Relaxed surfaces of Ta68S8Cs (P4/mmm)

Miller indices refer to the conventional cell with roughly a = 6.6 Å, c = 33.8 Å. A slab's termination, or an adsorbate's site, needn't be the most stable one. Unless it was free, the lattice is the bulk crystal's, which may come from another functional.

A (001) slab (2 Cs, 16 S and 136 Ta atoms), relaxed in r2SCAN:
154
Lattice="6.6098 0 0 0 13.2196 0 0 0 50.648" pbc="T T F"
Cs 0 0 8.528
S 1.651 1.651 11.071
S 4.959 1.651 11.071
S 1.652 4.958 11.064
S 4.958 4.958 11.064
S 1.652 8.262 11.064
S 4.958 8.262 11.064
S 1.651 11.569 11.071
S 4.959 11.569 11.071
Ta 3.305 0 12.133
Ta 0 3.312 12.123
Ta 3.305 3.316 12.111
Ta 0 6.61 12.113
Ta 3.305 6.61 12.109
Ta 0 9.907 12.123
Ta 3.305 9.904 12.111
Ta 0 0 12.199
Ta 1.657 1.66 13.801
Ta 4.953 1.66 13.801
Ta 1.653 4.96 13.786
Ta 4.957 4.96 13.786
Ta 1.653 8.259 13.786
Ta 4.957 8.259 13.786
Ta 1.657 11.559 13.801
Ta 4.953 11.559 13.801
Ta 0 0 15.396
Ta 3.305 0 15.397
Ta 0 3.308 15.392
Ta 3.305 3.308 15.389
Ta 0 6.61 15.39
Ta 3.305 6.61 15.386
Ta 0 9.911 15.392
Ta 3.305 9.912 15.389
Ta 1.652 1.654 17.072
Ta 4.958 1.654 17.072
Ta 1.652 4.959 17.07
Ta 4.958 4.959 17.07
Ta 1.652 8.26 17.07
Ta 4.958 8.26 17.07
Ta 1.652 11.566 17.072
Ta 4.958 11.566 17.072
Ta 0 0 18.719
Ta 3.305 0 18.721
Ta 0 3.306 18.72
Ta 3.305 3.306 18.72
Ta 0 6.61 18.717
Ta 3.305 6.61 18.718
Ta 0 9.914 18.72
Ta 3.305 9.914 18.72
Ta 1.652 1.653 20.359
Ta 4.958 1.653 20.359
Ta 1.653 4.958 20.358
Ta 4.957 4.958 20.358
Ta 1.653 8.262 20.358
Ta 4.957 8.262 20.358
Ta 1.652 11.567 20.359
Ta 4.958 11.567 20.359
Ta 0 0 22.017
Ta 3.305 0 22.018
Ta 0 3.305 22.018
Ta 3.305 3.305 22.017
Ta 0 6.61 22.017
Ta 3.305 6.61 22.018
Ta 0 9.915 22.018
Ta 3.305 9.915 22.017
Ta 1.653 1.652 23.67
Ta 4.957 1.652 23.67
Ta 1.652 4.957 23.669
Ta 4.958 4.957 23.669
Ta 1.652 8.262 23.669
Ta 4.958 8.262 23.669
Ta 1.653 11.567 23.67
Ta 4.957 11.567 23.67
Ta 0 0 25.324
Ta 3.305 0 25.324
Ta 0 3.305 25.324
Ta 3.305 3.305 25.324
Ta 0 6.61 25.324
Ta 3.305 6.61 25.324
Ta 0 9.915 25.324
Ta 3.305 9.915 25.324
Ta 1.652 1.652 26.979
Ta 4.958 1.652 26.979
Ta 1.653 4.957 26.978
Ta 4.957 4.957 26.978
Ta 1.653 8.262 26.978
Ta 4.957 8.262 26.978
Ta 1.652 11.567 26.979
Ta 4.958 11.567 26.979
Ta 0 0 28.631
Ta 3.305 0 28.63
Ta 0 3.305 28.63
Ta 3.305 3.305 28.631
Ta 0 6.61 28.631
Ta 3.305 6.61 28.63
Ta 0 9.915 28.63
Ta 3.305 9.915 28.631
Ta 1.653 1.652 30.29
Ta 4.957 1.652 30.29
Ta 1.652 4.957 30.289
Ta 4.958 4.957 30.289
Ta 1.652 8.263 30.289
Ta 4.958 8.263 30.289
Ta 1.653 11.567 30.29
Ta 4.957 11.567 30.29
Ta 0 0 31.931
Ta 3.305 0 31.93
Ta 0 3.304 31.928
Ta 3.305 3.304 31.928
Ta 0 6.61 31.929
Ta 3.305 6.61 31.927
Ta 0 9.915 31.928
Ta 3.305 9.916 31.928
Ta 1.652 1.651 33.578
Ta 4.958 1.651 33.578
Ta 1.652 4.956 33.576
Ta 4.958 4.956 33.576
Ta 1.652 8.263 33.576
Ta 4.958 8.263 33.576
Ta 1.652 11.569 33.578
Ta 4.958 11.569 33.578
Ta 0 0 35.258
Ta 3.305 0 35.262
Ta 0 3.302 35.256
Ta 3.305 3.302 35.259
Ta 0 6.61 35.252
Ta 3.305 6.61 35.251
Ta 0 9.918 35.256
Ta 3.305 9.917 35.259
Ta 1.657 4.949 36.847
Ta 4.953 4.949 36.847
Ta 1.657 8.27 36.847
Ta 4.953 8.27 36.847
Ta 1.653 1.65 36.862
Ta 4.957 1.65 36.862
Ta 1.653 11.57 36.862
Ta 4.957 11.57 36.862
Ta 0 6.61 38.449
Ta 0 0 38.535
Ta 3.305 0 38.539
Ta 0 3.297 38.525
Ta 3.305 3.294 38.536
Ta 3.305 6.61 38.515
Ta 0 9.922 38.525
Ta 3.305 9.926 38.536
S 1.652 1.652 39.584
S 4.958 1.652 39.584
S 1.651 4.959 39.577
S 4.959 4.959 39.577
S 1.651 8.261 39.577
S 4.959 8.261 39.577
S 1.652 11.568 39.584
S 4.958 11.568 39.584
Cs 0 6.61 42.12

A (110) slab (3 Cs, 24 S and 204 Ta atoms), relaxed in r2SCAN with the first 77 atoms held:
231
Lattice="9.3477 0 0 0 34.268 0 0 0 28.0682" pbc="T T F"
Ta 2.337 0 12.867
Ta 7.011 0 12.867
Ta 0 1.66 12.867
Ta 4.674 1.66 12.868
Ta 2.337 3.316 12.867
Ta 7.011 3.316 12.867
Ta 0 4.977 12.868
Ta 4.674 4.977 12.867
Ta 2.337 6.614 12.867
Ta 7.011 6.614 12.867
Ta 0 8.267 12.867
Ta 4.674 8.267 12.868
Ta 2.337 9.948 12.867
Ta 7.011 9.948 12.867
Ta 0 11.546 12.871
Ta 4.674 11.546 12.864
Ta 2.337 13.216 12.867
Ta 7.011 13.216 12.867
S 0 14.275 12.864
S 4.674 14.275 12.871
S 0 19.993 12.864
S 4.674 19.993 12.871
Ta 2.337 21.052 12.867
Ta 7.011 21.052 12.867
Ta 0 22.722 12.871
Ta 4.674 22.722 12.864
Ta 2.337 24.32 12.867
Ta 7.011 24.32 12.867
Ta 0 26.001 12.867
Ta 4.674 26.001 12.868
Ta 2.337 27.654 12.867
Ta 7.011 27.654 12.867
Ta 0 29.291 12.868
Ta 4.674 29.291 12.867
Ta 2.337 30.952 12.867
Ta 7.011 30.952 12.867
Ta 0 32.608 12.867
Ta 4.674 32.608 12.868
Ta 0 0 15.204
Ta 4.674 0 15.204
Ta 2.337 1.66 15.204
Ta 7.011 1.66 15.204
Ta 0 3.317 15.204
Ta 4.674 3.316 15.204
Ta 2.337 4.977 15.204
Ta 7.011 4.977 15.204
Ta 0 6.614 15.204
Ta 4.674 6.615 15.204
Ta 2.338 8.267 15.204
Ta 7.01 8.267 15.204
Ta 4.674 9.947 15.204
Ta 0 9.951 15.204
Ta 2.333 11.546 15.204
Ta 7.014 11.546 15.204
Ta 0 13.226 15.204
Ta 4.674 13.182 15.204
S 2.34 14.275 15.204
S 7.008 14.275 15.204
Cs 4.674 17.134 15.204
S 2.34 19.993 15.204
S 7.008 19.993 15.204
Ta 0 21.042 15.204
Ta 4.674 21.086 15.204
Ta 2.333 22.722 15.204
Ta 7.014 22.722 15.204
Ta 0 24.317 15.204
Ta 4.674 24.321 15.204
Ta 2.338 26.001 15.204
Ta 7.01 26.001 15.204
Ta 0 27.654 15.204
Ta 4.674 27.653 15.204
Ta 2.337 29.291 15.204
Ta 7.011 29.291 15.204
Ta 0 30.951 15.204
Ta 4.674 30.952 15.204
Ta 2.337 32.608 15.204
Ta 7.011 32.608 15.204
S 0 13.741 7.938
S 4.674 13.712 7.919
S 0 20.527 7.938
S 4.674 20.556 7.919
Ta 0 11.229 8.164
Ta 4.674 11.216 8.157
Ta 0 23.039 8.164
Ta 4.674 23.052 8.157
Ta 2.337 0 8.302
Ta 7.011 0 8.302
Ta 0 1.657 8.293
Ta 4.674 1.657 8.294
Ta 2.337 3.261 8.294
Ta 7.011 3.261 8.294
Ta 0 4.93 8.303
Ta 4.674 4.929 8.302
Ta 2.336 6.541 8.289
Ta 7.012 6.541 8.289
Ta 0 8.124 8.286
Ta 4.674 8.12 8.285
Ta 2.335 9.791 8.276
Ta 7.012 9.791 8.276
Ta 2.344 12.87 8.329
Ta 7.003 12.87 8.329
Ta 2.344 21.398 8.329
Ta 7.003 21.398 8.329
Ta 2.335 24.477 8.276
Ta 7.012 24.477 8.276
Ta 0 26.144 8.286
Ta 4.674 26.148 8.285
Ta 2.336 27.727 8.289
Ta 7.012 27.727 8.289
Ta 0 29.338 8.303
Ta 4.674 29.339 8.302
Ta 2.337 31.007 8.294
Ta 7.011 31.007 8.294
Ta 0 32.611 8.293
Ta 4.674 32.611 8.294
Cs 0 17.134 9.377
Ta 0 0 10.533
Ta 4.674 0 10.534
Ta 2.337 1.646 10.542
Ta 7.011 1.646 10.542
Ta 0 3.294 10.543
Ta 4.674 3.294 10.543
Ta 2.337 4.935 10.54
Ta 7.011 4.935 10.54
Ta 2.342 11.455 10.539
Ta 7.005 11.455 10.539
Ta 0 13.129 10.521
Ta 4.674 13.155 10.502
S 2.328 14.197 10.497
S 7.02 14.197 10.497
S 2.328 20.071 10.497
S 7.02 20.071 10.497
Ta 0 21.139 10.521
Ta 4.674 21.113 10.502
Ta 2.342 22.813 10.539
Ta 7.005 22.813 10.539
Ta 2.337 29.333 10.54
Ta 7.011 29.333 10.54
Ta 0 30.974 10.543
Ta 4.674 30.974 10.543
Ta 2.337 32.622 10.542
Ta 7.011 32.622 10.542
Ta 0 6.572 10.563
Ta 4.674 6.572 10.563
Ta 2.336 8.211 10.553
Ta 7.011 8.211 10.553
Ta 0 9.844 10.563
Ta 4.674 9.844 10.564
Ta 0 24.424 10.563
Ta 4.674 24.424 10.564
Ta 2.336 26.057 10.553
Ta 7.011 26.057 10.553
Ta 0 27.696 10.563
Ta 4.674 27.696 10.563
Ta 2.337 0 17.538
Ta 7.011 0 17.538
Ta 0 1.646 17.53
Ta 4.674 1.646 17.53
Ta 2.337 3.295 17.529
Ta 7.011 3.295 17.529
Ta 0 4.938 17.533
Ta 4.674 4.937 17.532
Ta 2.337 6.575 17.51
Ta 7.011 6.575 17.51
Ta 0 8.217 17.52
Ta 4.674 8.215 17.52
Ta 2.337 9.849 17.51
Ta 7.011 9.849 17.51
Ta 0 11.463 17.528
Ta 4.674 11.459 17.536
Ta 0 22.805 17.528
Ta 4.674 22.809 17.536
Ta 2.337 24.419 17.51
Ta 7.011 24.419 17.51
Ta 0 26.051 17.52
Ta 4.674 26.053 17.52
Ta 2.337 27.693 17.51
Ta 7.011 27.693 17.51
Ta 0 29.33 17.533
Ta 4.674 29.331 17.532
Ta 2.337 30.973 17.529
Ta 7.011 30.973 17.529
Ta 0 32.622 17.53
Ta 4.674 32.622 17.53
Ta 2.337 13.156 17.566
Ta 7.01 13.156 17.566
S 0 14.212 17.576
S 4.674 14.202 17.564
S 0 20.056 17.576
S 4.674 20.066 17.564
Ta 2.337 21.112 17.566
Ta 7.01 21.112 17.566
Ta 0 12.866 19.742
Ta 4.674 12.891 19.74
Ta 0 21.402 19.742
Ta 4.674 21.377 19.74
Ta 0 0 19.769
Ta 4.674 0 19.77
Ta 2.337 1.658 19.778
Ta 7.01 1.658 19.778
Ta 0 3.263 19.777
Ta 4.674 3.264 19.777
Ta 2.336 4.933 19.768
Ta 7.012 4.933 19.768
Ta 0 6.549 19.782
Ta 4.674 6.545 19.781
Ta 2.339 8.131 19.784
Ta 7.009 8.131 19.784
Ta 0 9.801 19.792
Ta 4.674 9.806 19.795
Ta 0 24.467 19.792
Ta 4.674 24.462 19.795
Ta 2.339 26.137 19.784
Ta 7.009 26.137 19.784
Ta 0 27.719 19.782
Ta 4.674 27.723 19.781
Ta 2.336 29.335 19.768
Ta 7.012 29.335 19.768
Ta 0 31.005 19.777
Ta 4.674 31.004 19.777
Ta 2.337 32.61 19.778
Ta 7.01 32.61 19.778
Ta 2.342 11.239 19.909
Ta 7.006 11.239 19.909
Cs 0 17.134 19.859
Ta 2.342 23.029 19.909
Ta 7.006 23.029 19.909
S 2.328 13.754 20.142
S 7.019 13.754 20.142
S 2.328 20.514 20.142
S 7.019 20.514 20.142

A (001) slab (1 Cs, 8 S and 68 Ta atoms), relaxed in r2SCAN with the first 56 atoms held:
77
Lattice="6.6098 0 0 0 6.6098 0 0 0 47.7887" pbc="T T F"
Ta 0 0 12.517
Ta 3.305 0 12.516
Ta 0 3.305 12.516
Ta 3.305 3.305 12.513
Ta 1.652 1.652 14.198
Ta 4.958 1.652 14.198
Ta 1.652 4.958 14.198
Ta 4.958 4.958 14.198
Ta 0 0 15.85
Ta 3.305 0 15.851
Ta 0 3.305 15.851
Ta 3.305 3.305 15.851
Ta 1.653 1.653 17.488
Ta 4.957 1.653 17.488
Ta 1.653 4.957 17.488
Ta 4.957 4.957 17.488
Ta 0 0 19.148
Ta 3.305 0 19.149
Ta 0 3.305 19.149
Ta 3.305 3.305 19.148
Ta 1.652 1.652 20.804
Ta 4.958 1.652 20.804
Ta 1.652 4.958 20.804
Ta 4.958 4.958 20.804
Ta 0 0 22.465
Ta 3.305 0 22.465
Ta 0 3.305 22.465
Ta 3.305 3.305 22.465
Ta 1.652 1.652 24.125
Ta 4.958 1.652 24.125
Ta 1.652 4.958 24.125
Ta 4.958 4.958 24.125
Ta 0 0 25.781
Ta 3.305 0 25.781
Ta 0 3.305 25.781
Ta 3.305 3.305 25.781
Ta 1.653 1.653 27.442
Ta 4.957 1.653 27.442
Ta 1.653 4.957 27.442
Ta 4.957 4.957 27.442
Ta 0 0 29.08
Ta 3.305 0 29.078
Ta 0 3.305 29.078
Ta 3.305 3.305 29.078
Ta 1.652 1.652 30.731
Ta 4.958 1.652 30.731
Ta 1.652 4.958 30.731
Ta 4.958 4.958 30.731
Ta 0 0 32.412
Ta 3.305 0 32.413
Ta 0 3.305 32.413
Ta 3.305 3.305 32.416
Ta 1.655 1.655 34.01
Ta 4.955 1.655 34.01
Ta 1.655 4.955 34.01
Ta 4.955 4.955 34.01
S 1.652 1.652 8.201
S 4.957 1.652 8.201
S 1.652 4.957 8.201
S 4.957 4.957 8.201
Ta 0 0 9.239
Ta 3.305 0 9.239
Ta 0 3.305 9.239
Ta 3.305 3.305 9.239
Ta 1.652 1.652 10.917
Ta 4.957 1.652 10.917
Ta 1.652 4.957 10.917
Ta 4.957 4.957 10.917
Ta 0 0 35.621
Ta 3.305 0 35.68
Ta 0 3.305 35.68
Ta 3.305 3.305 35.698
S 1.65 1.65 36.745
S 4.959 1.65 36.745
S 1.65 4.959 36.745
S 4.959 4.959 36.745
Cs 0 0 39.346

A (111) slab (3 Cs, 24 S and 204 Ta atoms), relaxed in r2SCAN with the first 118 atoms held:
231
Lattice="9.3477 0 0 4.6738 34.5853 0 0 0 31.8187" pbc="T T F"
Cs 9.348 15.714 12.435
Ta 7.011 33.006 12.435
Ta 11.685 33.006 12.435
Ta 4.674 0.066 12.659
Ta 9.348 0.066 12.659
S 7.014 18.547 12.821
S 11.681 18.547 12.821
Ta 2.337 1.706 12.883
Ta 7.011 1.706 12.883
Ta 4.674 19.585 12.963
Ta 9.348 19.629 12.969
Ta 4.674 3.352 13.107
Ta 9.348 3.352 13.107
Ta 7.007 21.251 13.19
Ta 11.688 21.251 13.19
Ta 2.337 4.974 13.328
Ta 7.011 4.974 13.328
Ta 4.674 22.83 13.405
Ta 9.348 22.834 13.406
Ta 4.674 6.612 13.552
Ta 9.348 6.612 13.551
Ta 7.011 24.499 13.633
Ta 11.684 24.499 13.633
Ta 2.337 8.278 13.779
Ta 7.011 8.278 13.779
Ta 4.674 26.137 13.856
Ta 9.348 26.136 13.856
Ta 4.674 9.861 13.991
Ta 9.348 9.86 13.998
Ta 7.011 27.759 14.077
Ta 11.685 27.759 14.077
Ta 2.337 11.516 14.221
Ta 7.011 11.516 14.221
Ta 4.674 29.404 14.302
Ta 9.348 29.405 14.302
S 4.674 12.564 14.367
S 9.348 12.565 14.361
Ta 7.011 31.045 14.526
Ta 11.684 31.045 14.526
Ta 4.674 32.69 14.75
Ta 9.348 32.69 14.75
Ta 7.011 34.335 14.974
Ta 11.684 34.335 14.974
S 4.674 18.23 15.14
S 9.348 18.231 15.133
Ta 4.674 1.391 15.198
Ta 9.348 1.392 15.198
Ta 7.011 19.28 15.28
Ta 11.685 19.28 15.28
Ta 2.337 3.036 15.423
Ta 7.011 3.036 15.423
Ta 4.674 20.935 15.502
Ta 9.348 20.934 15.509
Ta 4.674 4.659 15.644
Ta 9.348 4.658 15.644
Ta 7.011 22.517 15.721
Ta 11.685 22.517 15.721
Ta 2.338 6.296 15.867
Ta 7.01 6.296 15.867
Ta 4.674 24.184 15.949
Ta 9.348 24.184 15.948
Ta 4.674 7.961 16.094
Ta 9.348 7.965 16.095
Ta 7.011 25.822 16.172
Ta 11.685 25.822 16.172
Ta 2.333 9.545 16.31
Ta 7.014 9.545 16.31
Ta 4.674 27.443 16.393
Ta 9.348 27.443 16.393
Ta 4.674 11.166 16.531
Ta 9.348 11.21 16.537
Ta 7.011 29.089 16.617
Ta 11.685 29.089 16.617
S 2.34 12.249 16.679
S 7.008 12.249 16.679
Ta 4.674 30.729 16.841
Ta 9.348 30.729 16.841
Cs 4.674 15.082 17.066
Ta 7.011 32.375 17.066
Ta 11.685 32.375 17.066
Ta 4.674 34.02 17.29
Ta 9.348 34.02 17.29
Ta 2.337 1.075 17.514
Ta 7.011 1.075 17.514
S 7.008 17.915 17.452
S 11.688 17.915 17.452
Ta 4.674 18.998 17.6
Ta 9.348 18.954 17.594
Ta 4.674 2.721 17.738
Ta 9.348 2.721 17.738
Ta 7.014 20.619 17.821
Ta 11.681 20.619 17.821
Ta 2.337 4.342 17.959
Ta 7.011 4.342 17.959
Ta 4.674 22.203 18.037
Ta 9.348 22.199 18.036
Ta 4.674 5.98 18.182
Ta 9.348 5.98 18.183
Ta 7.01 23.868 18.264
Ta 11.685 23.868 18.264
Ta 2.337 7.647 18.41
Ta 7.011 7.647 18.41
Ta 4.674 25.504 18.487
Ta 9.348 25.506 18.487
Ta 4.674 9.229 18.629
Ta 9.348 9.23 18.622
Ta 7.011 27.128 18.708
Ta 11.684 27.128 18.708
Ta 2.337 10.884 18.852
Ta 7.011 10.884 18.852
Ta 4.674 28.773 18.933
Ta 9.348 28.772 18.933
S 4.674 11.933 18.992
S 9.348 11.933 18.998
Ta 7.011 30.414 19.157
Ta 11.685 30.414 19.157
Ta 4.674 32.059 19.381
Ta 9.348 32.059 19.381
S 7.012 19.786 7.997
S 11.683 19.786 7.997
Ta 4.674 20.549 8.512
Ta 9.348 20.552 8.508
Ta 7.009 22.221 8.568
Ta 11.686 22.221 8.568
Ta 4.674 23.619 8.874
Ta 9.348 23.616 8.875
Ta 7.01 25.266 9.113
Ta 11.686 25.266 9.113
Ta 4.674 26.836 9.331
Ta 9.348 26.833 9.33
Ta 7.011 28.427 9.562
Ta 11.684 28.427 9.562
Ta 4.674 30.081 9.78
Ta 9.348 30.081 9.78
Ta 7.011 31.675 9.996
Ta 11.684 31.675 9.996
Ta 4.674 33.317 10.23
Ta 9.348 33.317 10.23
Ta 2.337 0.381 10.449
Ta 7.011 0.381 10.449
S 4.674 18.962 10.489
S 9.348 18.96 10.491
Ta 7.007 19.985 10.636
Ta 11.689 19.985 10.636
Ta 4.674 1.988 10.669
Ta 9.348 1.988 10.669
Ta 2.336 3.647 10.897
Ta 7.012 3.647 10.897
Ta 4.674 21.658 10.89
Ta 9.348 21.662 10.887
Ta 4.674 5.264 11.107
Ta 9.348 5.267 11.106
Ta 7.01 23.252 11.139
Ta 11.686 23.252 11.139
Ta 2.339 6.862 11.321
Ta 7.009 6.862 11.321
Ta 4.674 24.873 11.347
Ta 9.348 24.871 11.348
Ta 4.674 8.532 11.54
Ta 9.348 8.524 11.541
Ta 2.343 9.979 11.608
Ta 7.005 9.979 11.608
Ta 7.011 26.491 11.58
Ta 11.685 26.491 11.58
S 2.328 12.5 11.75
S 7.019 12.5 11.75
Ta 4.674 28.116 11.778
Ta 9.348 28.115 11.778
Ta 4.674 11.605 12.021
Ta 9.348 11.575 12.017
Ta 7.011 29.743 12
Ta 11.685 29.743 12
Ta 4.674 31.377 12.222
Ta 9.348 31.377 12.222
Ta 7.011 33.688 19.594
Ta 11.685 33.688 19.594
Ta 4.674 0.738 19.815
Ta 9.348 0.739 19.815
Ta 7.011 18.884 19.795
Ta 11.684 18.884 19.795
Ta 2.337 2.366 20.039
Ta 7.011 2.366 20.039
S 4.674 17.976 20.056
S 9.348 17.964 20.078
Ta 4.674 3.991 20.236
Ta 9.348 3.991 20.237
Ta 4.674 20.499 20.207
Ta 9.348 20.492 20.204
Ta 7.015 21.951 20.275
Ta 11.68 21.951 20.275
Ta 2.336 5.613 20.469
Ta 7.011 5.613 20.469
Ta 4.674 23.617 20.495
Ta 9.348 23.618 20.496
Ta 4.674 7.233 20.679
Ta 9.348 7.232 20.678
Ta 7.011 25.213 20.71
Ta 11.684 25.213 20.71
Ta 2.343 8.825 20.923
Ta 7.005 8.825 20.923
Ta 4.674 26.832 20.919
Ta 9.348 26.834 20.919
Ta 7.01 28.491 21.146
Ta 11.685 28.491 21.146
Ta 4.674 10.508 21.186
Ta 9.348 10.473 21.175
S 2.327 11.543 21.33
S 7.021 11.543 21.33
Cs 9.348 14.584 21.401
Ta 4.674 30.099 21.366
Ta 9.348 30.099 21.365
Ta 7.011 31.749 21.585
Ta 11.685 31.749 21.585
Ta 4.674 33.392 21.819
Ta 9.348 33.391 21.819
Ta 2.337 0.402 22.036
Ta 7.011 0.402 22.036
Ta 4.674 2.056 22.254
Ta 9.348 2.057 22.255
Ta 2.336 3.65 22.486
Ta 7.011 3.65 22.486
Ta 4.674 5.217 22.703
Ta 9.348 5.219 22.703
Ta 2.337 6.871 22.94
Ta 7.011 6.871 22.94
Ta 4.674 8.268 23.247
Ta 9.348 8.274 23.246
Ta 2.34 9.933 23.303
Ta 7.008 9.933 23.303
S 4.674 10.711 23.815
S 9.348 10.727 23.808

A (111) slab (3 Cs, 24 S and 204 Ta atoms), relaxed in r2SCAN with the first 87 atoms held:
231
Lattice="9.3477 0 0 4.6738 34.5853 0 0 0 30.114" pbc="T T F"
Ta 4.674 33.322 12.438
Ta 9.348 33.322 12.438
Ta 2.337 0.382 12.662
Ta 7.011 0.382 12.662
S 4.674 18.863 12.821
S 9.348 18.862 12.827
Ta 4.674 2.023 12.886
Ta 9.348 2.023 12.886
Ta 7.011 19.911 12.967
Ta 11.685 19.911 12.967
Ta 2.337 3.668 13.11
Ta 7.011 3.668 13.11
Ta 4.674 21.566 13.196
Ta 9.348 21.567 13.189
Ta 4.674 5.29 13.331
Ta 9.348 5.291 13.332
Ta 7.011 23.149 13.409
Ta 11.685 23.149 13.409
Ta 2.336 6.928 13.555
Ta 7.011 6.928 13.555
Ta 4.674 24.815 13.635
Ta 9.348 24.815 13.637
Ta 4.674 8.597 13.782
Ta 9.348 8.593 13.782
Ta 7.011 26.453 13.859
Ta 11.685 26.453 13.859
Ta 2.341 10.177 13.998
Ta 7.007 10.177 13.998
Ta 4.674 28.075 14.081
Ta 9.348 28.075 14.08
Ta 4.674 11.842 14.225
Ta 9.348 11.798 14.219
Ta 7.011 29.721 14.305
Ta 11.685 29.721 14.305
S 2.334 12.88 14.367
S 7.014 12.88 14.367
Ta 4.674 31.361 14.529
Ta 9.348 31.361 14.529
Cs 9.348 15.714 14.753
Ta 7.011 33.006 14.753
Ta 11.685 33.006 14.753
Ta 4.674 0.066 14.978
Ta 9.348 0.066 14.977
S 7.014 18.547 15.14
S 11.681 18.547 15.14
Ta 2.337 1.706 15.201
Ta 7.011 1.706 15.201
Ta 4.674 19.585 15.281
Ta 9.348 19.629 15.287
Ta 4.674 3.352 15.426
Ta 9.348 3.352 15.426
Ta 7.007 21.251 15.508
Ta 11.688 21.251 15.508
Ta 2.337 4.974 15.647
Ta 7.011 4.974 15.647
Ta 4.674 22.83 15.724
Ta 9.348 22.834 15.724
Ta 4.674 6.612 15.871
Ta 9.348 6.612 15.87
Ta 7.011 24.499 15.951
Ta 11.684 24.499 15.951
Ta 2.337 8.278 16.098
Ta 7.011 8.278 16.098
Ta 4.674 26.137 16.175
Ta 9.348 26.136 16.175
Ta 4.674 9.861 16.31
Ta 9.348 9.86 16.317
Ta 7.011 27.759 16.396
Ta 11.685 27.759 16.396
Ta 2.337 11.516 16.539
Ta 7.011 11.516 16.539
Ta 4.674 29.404 16.62
Ta 9.348 29.405 16.62
S 4.674 12.564 16.685
S 9.348 12.565 16.679
Ta 7.011 31.045 16.844
Ta 11.684 31.045 16.844
Ta 4.674 32.69 17.069
Ta 9.348 32.69 17.069
Ta 7.011 34.335 17.293
Ta 11.684 34.335 17.293
Ta 4.674 1.391 17.517
Ta 9.348 1.392 17.517
S 4.674 18.23 17.458
S 9.348 18.231 17.452
Ta 7.011 19.28 17.598
Ta 11.685 19.28 17.598
S 4.674 20.07 8.017
S 9.348 20.102 8
Ta 7.015 20.88 8.514
Ta 11.68 20.88 8.514
Ta 4.674 2.685 8.569
Ta 9.348 2.688 8.57
Ta 2.339 4.338 8.613
Ta 7.009 4.338 8.613
Ta 4.674 22.529 8.573
Ta 9.348 22.541 8.57
Ta 4.674 5.817 8.798
Ta 9.348 5.81 8.797
Ta 7.009 23.941 8.881
Ta 11.686 23.941 8.881
Ta 2.335 7.445 9.047
Ta 7.013 7.445 9.047
Ta 4.674 25.593 9.118
Ta 9.348 25.597 9.118
Ta 4.674 9.103 9.241
Ta 9.348 9.11 9.239
Ta 2.331 10.543 9.313
Ta 7.017 10.543 9.313
Ta 7.01 27.146 9.335
Ta 11.686 27.146 9.335
S 2.346 13.069 9.401
S 7.002 13.069 9.401
Ta 4.674 28.749 9.568
Ta 9.348 28.749 9.568
Ta 4.674 12.138 9.697
Ta 9.348 12.168 9.7
Cs 4.674 16.269 9.816
Ta 7.011 30.388 9.785
Ta 11.684 30.388 9.785
Ta 4.674 31.986 9.983
Ta 9.348 31.986 9.983
Ta 7.011 33.613 10.176
Ta 11.685 33.613 10.176
Ta 4.674 0.6 10.401
Ta 9.348 0.6 10.4
Ta 2.337 2.254 10.457
Ta 7.011 2.254 10.457
S 7.003 19.268 10.486
S 11.693 19.268 10.486
Ta 4.674 20.328 10.648
Ta 9.348 20.299 10.632
Ta 4.674 3.947 10.864
Ta 9.348 3.947 10.865
Ta 7.016 21.978 10.897
Ta 11.679 21.978 10.897
Ta 2.337 5.565 11.069
Ta 7.011 5.565 11.069
Ta 4.674 23.568 11.14
Ta 9.348 23.568 11.141
Ta 4.674 7.206 11.243
Ta 9.348 7.204 11.242
Ta 7.01 25.185 11.356
Ta 11.685 25.185 11.356
Ta 2.336 8.833 11.493
Ta 7.011 8.833 11.493
Ta 4.674 26.808 11.585
Ta 9.348 26.808 11.585
Ta 4.674 10.431 11.692
Ta 9.348 10.43 11.683
Ta 7.011 28.432 11.789
Ta 11.685 28.432 11.789
Ta 2.337 12.118 11.875
Ta 7.011 12.118 11.875
S 4.674 13.162 12.017
S 9.348 13.15 12.029
Ta 4.674 30.064 12.014
Ta 9.348 30.064 12.014
Ta 7.011 31.696 12.231
Ta 11.685 31.696 12.231
Ta 2.337 3.012 17.715
Ta 7.011 3.012 17.715
Ta 4.674 20.988 17.805
Ta 9.348 20.988 17.814
Ta 4.674 4.62 17.916
Ta 9.348 4.62 17.915
Ta 7.012 22.593 18.01
Ta 11.684 22.593 18.01
Ta 2.338 6.24 18.142
Ta 7.01 6.24 18.142
Ta 4.674 24.214 18.25
Ta 9.348 24.215 18.25
Ta 4.674 7.857 18.359
Ta 9.348 7.857 18.359
Ta 7.011 25.847 18.452
Ta 11.685 25.847 18.452
Ta 2.332 9.443 18.611
Ta 7.016 9.443 18.611
Ta 4.674 27.46 18.693
Ta 9.348 27.461 18.692
Ta 4.674 11.096 18.855
Ta 9.348 11.123 18.87
Ta 7.011 29.101 18.929
Ta 11.685 29.101 18.929
S 2.345 12.153 19.021
S 7.003 12.153 19.021
Ta 4.674 30.744 19.119
Ta 9.348 30.744 19.119
Ta 7.011 32.374 19.31
Ta 11.685 32.374 19.31
Cs 4.674 15.157 19.653
Ta 4.674 34.06 19.72
Ta 9.348 34.061 19.72
Ta 2.337 1.118 19.779
Ta 7.011 1.118 19.779
Ta 4.674 19.283 19.787
Ta 9.348 19.25 19.785
Ta 4.674 2.705 20.007
Ta 9.348 2.705 20.007
S 7.002 18.347 20.073
S 11.694 18.347 20.073
Ta 2.338 4.285 20.195
Ta 7.009 4.285 20.195
Ta 7.017 20.872 20.183
Ta 11.678 20.872 20.183
Ta 4.674 22.319 20.271
Ta 9.348 22.312 20.272
Ta 4.674 5.841 20.396
Ta 9.348 5.838 20.395
Ta 7.013 23.973 20.483
Ta 11.682 23.973 20.483
Ta 2.339 7.479 20.638
Ta 7.009 7.479 20.638
Ta 4.674 25.562 20.711
Ta 9.348 25.567 20.711
Ta 4.674 8.885 20.945
Ta 9.348 8.871 20.947
Ta 7.01 27.158 20.903
Ta 11.685 27.158 20.903
Ta 2.333 10.533 20.992
Ta 7.015 10.533 20.992
Ta 4.674 28.795 21.109
Ta 9.348 28.796 21.109
Ta 7.011 30.472 21.364
Ta 11.685 30.472 21.364
S 4.674 11.344 21.485
S 9.348 11.312 21.501
Ta 4.674 31.965 21.561
Ta 9.348 31.965 21.56
Ta 7.011 33.601 21.623
Ta 11.685 33.601 21.623
